Relaxed surfaces of YPdAu2 (P4/mmm)

Miller indices refer to the conventional cell with roughly a = 4.2 Å, c = 4.4 Å. A slab's termination, or an adsorbate's site, needn't be the most stable one. Unless it was free, the lattice is the bulk crystal's, which may come from another functional.

A (001) slab (16 Au, 8 Pd and 8 Y atoms), relaxed in r2SCAN with the first 12 atoms held:
32
Lattice="4.2578 0 0 0 8.5156 0 0 0 32.1025" pbc="T T F"
Au 2.129 0 13.951
Au 0 2.129 13.951
Au 2.129 4.258 13.951
Au 0 6.387 13.951
Y 0 0 16.051
Pd 2.129 2.129 16.051
Y 0 4.258 16.051
Pd 2.129 6.387 16.051
Au 2.129 0 18.152
Au 0 2.129 18.152
Au 2.129 4.258 18.152
Au 0 6.387 18.152
Y 0 0.861 8.3
Au 0 3.822 8.401
Au 2.129 2.423 9.431
Au 2.129 5.148 9.491
Au 0 6.717 9.615
Pd 2.129 8.323 9.868
Y 0 4.197 11.531
Y 0 0.083 11.822
Pd 2.129 6.397 12.021
Pd 2.129 2.135 12.121
Pd 2.129 6.393 19.981
Pd 2.129 2.14 20.081
Y 0 4.341 20.28
Y 0 8.455 20.572
Pd 2.129 4.065 22.235
Au 0 2.459 22.488
Au 2.129 0.89 22.612
Au 2.129 6.681 22.672
Au 0 8.08 23.702
Y 0 5.119 23.802
